Relaxed surfaces of Nb2Ta3Ge4 (P21/c)

Miller indices refer to the conventional cell with roughly a = 6.8 Å, b = 6.8 Å, c = 6.7 Å, beta = 109.7°. A slab's termination, or an adsorbate's site, needn't be the most stable one. Unless it was free, the lattice is the bulk crystal's, which may come from another functional.

A (100) slab (16 Ge, 8 Nb and 12 Ta atoms), relaxed in r2SCAN:
36
Lattice="6.8022 0 0 0 6.858 0 0 0 26.7987" pbc="T T F"
Ge 0.547 3.438 7.418
Ge 3.948 6.849 7.418
Nb 1.666 1.069 8.387
Nb 5.067 2.36 8.387
Ta 2.722 4.672 8.455
Ta 6.123 5.615 8.455
Ge 6.387 0.867 10.025
Ge 2.986 2.562 10.025
Ta 3.868 0.016 10.179
Ta 0.467 3.413 10.179
Ge 4.774 4.369 10.232
Ge 1.373 5.918 10.232
Ta 1.571 1.239 11.792
Ta 4.972 2.19 11.792
Nb 2.832 4.476 12.095
Nb 6.233 5.81 12.095
Ge 3.849 0.11 12.859
Ge 0.448 3.319 12.859
Ge 4.567 3.539 13.94
Ge 1.166 6.748 13.94
Nb 5.584 1.047 14.704
Nb 2.183 2.382 14.704
Ta 0.042 4.668 15.006
Ta 3.443 5.619 15.006
Ge 3.641 0.94 16.567
Ge 0.24 2.489 16.567
Ta 4.548 3.445 16.62
Ta 1.146 6.842 16.62
Ge 2.028 4.296 16.774
Ge 5.429 5.991 16.774
Ta 5.693 1.243 18.344
Ta 2.292 2.186 18.344
Nb 6.75 4.498 18.412
Nb 3.348 5.789 18.412
Ge 1.066 0.009 19.38
Ge 4.468 3.42 19.38

A (11-3) slab (40 Ge, 20 Nb and 30 Ta atoms), relaxed in r2SCAN:
90
Lattice="9.8788 0 0 -3.5034 14.3303 0 0 0 26.6419" pbc="T T F"
Nb -2.303 13.32 7.922
Ge -2.392 10.687 8.166
Ge 6.136 6.405 8.536
Ge -0.7 3.789 8.82
Ge 2.885 3.854 8.775
Ge 9.036 0.041 8.925
Ge 1.194 7.061 8.915
Ge 3.179 0.145 9.006
Ta 5.144 11.734 8.957
Ta 1.124 1.891 9.103
Ta -0.167 11.904 9.071
Ta -0.572 9.046 9.168
Nb 2.89 9.244 9.181
Ge 2.566 12.162 9.243
Ta 3.663 6.319 9.473
Ta -1.292 6.249 9.59
Nb 5.991 8.991 9.631
Nb 6.184 3.889 9.717
Ge 6.048 1.284 10.706
Ge 1.14 10.371 10.698
Ta 8.545 1.892 10.772
Nb -2.288 13.59 10.839
Ta 3.512 1.898 10.853
Nb 1.154 4.79 10.853
Ta 4.232 13.433 11.101
Ge 4.04 4.397 11.164
Ge -1.881 8.103 11.199
Ge 4.072 8.116 11.206
Ta 6.084 6.209 11.274
Ge 6.062 11.302 11.257
Nb 0.979 13.332 11.306
Ge 8.177 4.363 11.391
Ta -1.332 10.667 11.439
Nb 1.11 7.738 11.642
Ta 3.559 10.609 11.604
Ge 1.095 2.161 11.689
Ge 9.456 0.38 12.752
Ta 3.527 6.213 12.937
Nb 6.059 9.078 12.874
Nb 6.088 3.583 12.996
Ta -1.42 6.208 13.136
Ge -0.887 12.553 13.118
Ge 4.527 1.298 13.228
Ge 2.895 12.493 13.227
Ta 2.789 3.453 13.321
Ta 1.038 10.619 13.321
Ge 1.052 5.608 13.414
Ge -0.82 8.744 13.415
Ta 6.999 0.698 13.506
Ge 2.962 8.684 13.524
Nb -0.509 3.324 13.645
Ta 2.052 0.694 13.705
Nb 5.896 12.159 13.768
Ge 6.002 6.526 13.89
Ge 4.483 4.746 14.953
Ta -1.484 10.628 15.038
Nb 0.965 13.499 15
Ta 3.407 10.57 15.202
Ge 7.28 2.544 15.251
Nb 1.096 7.905 15.336
Ta 9.373 0.698 15.368
Ge 5.892 9.935 15.385
Ge -1.997 13.121 15.436
Ge 3.957 13.134 15.443
Ge 1.538 2.509 15.478
Ta 7.722 7.804 15.541
Nb 4.424 2.117 15.789
Ta 2.066 5.009 15.788
Nb 4.363 7.647 15.803
Ta 6.912 5.015 15.87
Ge -0.47 5.623 15.936
Ge 0.935 10.866 15.944
Nb -0.606 3.018 16.924
Nb 5.963 12.246 17.01
Ta 6.87 0.658 17.052
Ta 1.916 0.588 17.169
Ge -0.491 9.075 17.398
Ta 4.455 5.016 17.539
Nb -0.815 11.993 17.461
Ta 2.648 12.191 17.474
Ge 2.4 6.762 17.636
Ta 2.242 9.333 17.571
Ge 6.422 6.866 17.717
Ta 6.81 9.503 17.685
Ge 0.881 14.176 17.726
Ge 6.279 3.118 17.821
Ge 2.694 3.052 17.866
Ge 9.321 0.502 18.106
Ge 4.467 10.55 18.476
Nb 4.378 7.917 18.72

A (10-2) slab (32 Ge, 16 Nb and 24 Ta atoms), relaxed in r2SCAN:
72
Lattice="6.858 0 0 0 13.0614 0 0 0 27.4748" pbc="T T F"
Ge 5.944 0.226 7.697
Ge 4.343 6.757 7.697
Nb 2.227 4.777 7.767
Nb 1.202 11.308 7.767
Ta 1.202 1.814 8.206
Ge 6.673 3.941 8.161
Ta 2.227 8.344 8.206
Ge 3.614 10.472 8.161
Ge 3.569 2.641 8.563
Ge 6.718 9.171 8.563
Ta 0.017 6.529 8.753
Ta 3.412 13.06 8.753
Ta 4.686 4.756 9.631
Ta 5.601 11.287 9.631
Ge 2.597 6.307 9.697
Ge 0.832 12.838 9.697
Nb 5.806 1.936 10.012
Nb 4.481 8.467 10.012
Nb 1.186 4.128 10.625
Nb 2.243 10.658 10.625
Ta 2.222 1.366 11.134
Ta 1.207 7.897 11.134
Ge 5.95 6.356 11.199
Ge 4.337 12.887 11.199
Ge 3.64 3.393 11.653
Ge 6.647 9.924 11.653
Ta 3.46 6.09 12.126
Ta 6.827 12.62 12.126
Ge 0.172 2.247 12.404
Ge 3.257 8.778 12.404
Ge 0.941 5.788 12.863
Ge 2.488 12.319 12.863
Ta 5.629 4.306 13.003
Ta 4.658 10.837 13.003
Nb 4.526 1.466 13.411
Nb 5.761 7.997 13.411
Nb 2.332 3.664 14.064
Nb 1.097 10.195 14.064
Ta 1.229 0.824 14.472
Ta 2.2 7.355 14.472
Ge 4.37 5.873 14.612
Ge 5.917 12.404 14.612
Ge 6.686 2.883 15.071
Ge 3.601 9.414 15.071
Ta 0.031 5.571 15.349
Ta 3.398 12.102 15.349
Ge 3.218 1.737 15.822
Ge 0.211 8.268 15.822
Ta 4.636 3.764 16.341
Ge 2.521 5.305 16.276
Ta 5.651 10.295 16.341
Ge 0.908 11.836 16.276
Nb 5.672 1.003 16.85
Nb 4.615 7.533 16.85
Nb 1.052 3.194 17.462
Nb 2.377 9.725 17.462
Ta 2.172 0.374 17.844
Ge 6.026 5.354 17.778
Ta 1.257 6.905 17.844
Ge 4.261 11.885 17.778
Ta 3.446 5.132 18.722
Ta 6.841 11.663 18.722
Ge 3.289 2.49 18.912
Ge 0.14 9.02 18.912
Ge 0.185 1.189 19.314
Ta 5.656 3.317 19.269
Ge 3.244 7.72 19.314
Ta 4.631 9.847 19.269
Nb 4.631 0.353 19.707
Nb 5.656 6.884 19.707
Ge 0.914 4.904 19.778
Ge 2.515 11.435 19.778

A (10-1) slab (32 Ge, 16 Nb and 24 Ta atoms), relaxed in r2SCAN with the first 26 atoms held:
72
Lattice="7.6076 0 0 0 13.716 0 0 0 26.7062" pbc="T T F"
Nb 2.975 4.434 11.456
Nb 2.975 11.292 11.456
Ge 1.81 0.059 11.908
Ge 0.514 3.488 11.889
Ge 1.81 6.917 11.908
Ge 0.514 10.346 11.889
Nb 6.957 1.005 12.34
Nb 6.957 7.863 12.34
Ge 4.672 2.508 12.652
Ge 4.672 9.366 12.652
Ta 6.061 4.691 13.269
Ta 6.061 11.549 13.269
Ta 4.086 0 13.353
Ta 2.11 2.167 13.437
Ta 4.086 6.858 13.353
Ta 2.11 9.025 13.437
Ge 3.499 4.35 14.054
Ge 3.499 11.208 14.054
Nb 1.214 5.853 14.366
Nb 1.214 12.711 14.366
Ge 0.049 3.37 14.817
Ge 6.361 6.799 14.799
Ge 0.049 10.228 14.817
Ge 6.361 13.657 14.799
Nb 5.196 2.424 15.25
Nb 5.196 9.282 15.25
Ge 3.146 0.853 7.71
Ta 0.237 0.158 7.848
Ta 5.511 2.09 7.912
Ge 7.297 3.96 8.179
Ge 7.52 11.19 8.185
Nb 5.115 12.634 8.602
Ge 3.331 3.362 8.847
Nb 4.994 5.409 8.753
Ge 3.628 10.256 8.922
Ta 2.242 12.495 9.034
Ge 2.477 6.263 9.079
Ge 6.45 7.729 9.418
Ge 6.42 0.871 9.844
Nb 1.179 1.976 9.769
Nb 1.201 9.159 9.774
Ta 0.257 5.534 10.227
Ta 5.896 10.21 10.362
Ta 3.843 1.131 10.491
Ta 5.805 3.408 10.461
Ta 3.921 8.114 10.464
Ta 0.093 12.457 10.564
Ge 5.366 6.003 11.185
Ge 5.202 12.738 11.188
Ge 2.806 0.855 15.522
Ge 2.969 7.836 15.519
Ta 0.471 8.117 16.143
Ta 2.367 3.45 16.245
Ta 4.328 5.727 16.215
Ta 4.25 12.46 16.242
Ta 2.275 10.364 16.344
Ta 0.307 1.324 16.479
Nb 6.993 4.882 16.937
Ge 1.751 5.987 16.862
Nb 6.97 11.415 16.933
Ge 1.722 12.845 17.288
Ge 5.694 0.595 17.627
Ta 5.929 8.079 17.672
Ge 4.543 10.318 17.785
Ge 4.841 3.496 17.86
Nb 3.178 1.449 17.953
Nb 3.056 7.94 18.104
Ge 0.875 2.898 18.527
Ge 0.652 9.384 18.521
Ta 2.661 4.768 18.794
Ta 0.327 6.7 18.858
Ge 5.025 6.005 18.996

A (30-2) slab (40 Ge, 20 Nb and 30 Ta atoms), relaxed in r2SCAN:
90
Lattice="6.858 0 0 0 19.62 0 0 0 24.9382" pbc="T T F"
Ge 4.501 7.915 7.227
Ge 5.786 17.725 7.227
Ta 4.814 5.114 7.786
Ta 5.473 14.924 7.786
Ge 0.601 1.739 7.877
Ge 2.828 11.549 7.877
Ge 3.467 2.803 8.058
Ge 2.535 6.46 8.07
Ge 6.819 12.613 8.058
Ge 0.894 16.27 8.07
Ta -0.001 7.22 8.187
Ta 3.43 17.03 8.187
Nb 1.018 4.33 8.289
Nb 2.411 14.14 8.289
Nb 4.743 0.272 8.538
Ta 2.341 9.049 8.524
Nb 5.544 10.082 8.538
Ta 1.088 18.859 8.524
Ta 5.654 2.866 9.652
Ta 4.633 12.676 9.652
Ge 5.959 5.58 9.962
Ge 4.328 15.39 9.962
Nb 4.416 7.796 10.053
Nb 5.871 17.606 10.053
Ta 3.445 4.729 10.202
Ge 0.327 8.965 10.168
Ta 6.842 14.539 10.202
Ge 3.102 18.775 10.168
Nb 2.34 1.757 10.308
Nb 1.089 11.567 10.308
Ge 6.714 0.537 10.357
Ge 3.573 10.347 10.357
Ta 1.408 6.603 10.693
Ta 2.021 16.413 10.693
Ge 0.907 3.99 10.835
Ge 2.522 13.8 10.835
Ta 4.646 0.269 11.918
Ge 4.344 2.919 11.928
Ta 5.641 10.079 11.918
Ge 5.943 12.729 11.928
Ge 3.4 6.473 12.327
Nb 2.397 8.987 12.35
Ge 0.029 16.283 12.327
Nb 1.032 18.797 12.35
Ta 0 2.176 12.469
Ta 3.429 11.986 12.469
Nb 5.826 5.174 12.588
Ge 6.829 7.688 12.611
Nb 4.461 14.984 12.588
Ge 3.458 17.498 12.611
Ge 2.514 1.432 13.01
Ta 2.212 4.082 13.02
Ge 0.915 11.242 13.01
Ta 1.217 13.892 13.02
Ge 5.951 0.362 14.103
Ge 4.336 10.172 14.103
Ta 4.837 7.558 14.245
Ta 5.45 17.368 14.245
Nb 4.518 2.594 14.63
Ge 0.144 3.815 14.582
Nb 5.769 12.404 14.63
Ge 3.285 13.625 14.582
Ta 0.016 9.433 14.736
Ta 3.413 19.243 14.736
Ge 3.756 5.196 14.77
Ge 6.531 15.006 14.77
Nb 0.987 6.365 14.885
Nb 2.442 16.175 14.885
Ge 2.53 8.581 14.977
Ge 0.899 18.391 14.977
Ta 1.204 1.486 15.286
Ta 2.225 11.296 15.286
Nb 2.115 4.079 16.4
Ta 5.77 5.113 16.414
Nb 1.314 13.889 16.4
Ta 4.517 14.923 16.414
Nb 5.84 0.022 16.649
Nb 4.447 9.832 16.649
Ta 3.428 6.941 16.751
Ta 0.001 16.751 16.751
Ge 3.39 1.548 16.88
Ge 5.964 7.701 16.869
Ge 0.039 11.358 16.88
Ge 4.323 17.511 16.869
Ge 6.257 2.613 17.061
Ge 4.03 12.423 17.061
Ta 1.385 9.048 17.152
Ta 2.044 18.858 17.152
Ge 1.072 6.247 17.711
Ge 2.357 16.057 17.711

A (20-1) slab (24 Ge, 12 Nb and 18 Ta atoms), relaxed in r2SCAN:
54
Lattice="6.858 0 0 0 12.5591 0 0 0 25.3954" pbc="T T F"
Ge 0.034 5.224 7.755
Ta 5.489 7.452 7.758
Ge 5.747 10.37 7.757
Nb 2.4 6.705 8.145
Ge 0.868 8.789 8.238
Ta 3.4 9.477 8.539
Ge 0.579 1.278 8.943
Ta 4.594 4.931 9.236
Ta 1.044 11.247 9.166
Ge 3.546 2.378 9.313
Nb 4.754 12.346 9.367
Nb 1.154 3.735 9.684
Ge 4.332 7.543 9.968
Ta 6.852 6.734 10.109
Nb 5.803 9.746 10.534
Ge 2.529 5.862 10.561
Ge 3.095 10.933 10.733
Ta 2.05 8.495 10.874
Ta 5.658 2.021 10.951
Ge 6.726 12.213 11.212
Nb 2.343 0.902 11.328
Ge 5.953 4.616 11.401
Ta 3.44 3.789 11.82
Ge 0.909 3.015 12.242
Nb 4.527 6.739 12.491
Ge 0.079 8.085 12.479
Ta 1.202 5.594 12.721
Ta 4.631 11.722 12.674
Ge 3.508 9.231 12.917
Nb 1.098 10.577 12.905
Ge 4.338 1.742 13.154
Ta 0.011 0.968 13.576
Ge 2.524 0.141 13.995
Nb 5.772 3.855 14.068
Ge 3.297 5.103 14.184
Ta 2.229 2.736 14.444
Ta 5.479 8.821 14.521
Ge 6.524 6.383 14.662
Ge 5.958 11.454 14.834
Nb 2.374 7.57 14.862
Ta 3.423 10.582 15.286
Ge 0.903 9.774 15.427
Nb 4.583 1.022 15.711
Nb 1.325 4.97 16.028
Ge 0.117 2.379 16.082
Ta 4.473 6.069 16.229
Ta 1.165 12.386 16.16
Ge 4.008 3.479 16.452
Ta 6.829 7.839 16.857
Ge 4.297 8.527 17.158
Nb 5.829 10.611 17.25
Ge 2.318 6.946 17.638
Ta 2.06 9.864 17.638
Ge 3.463 12.092 17.641
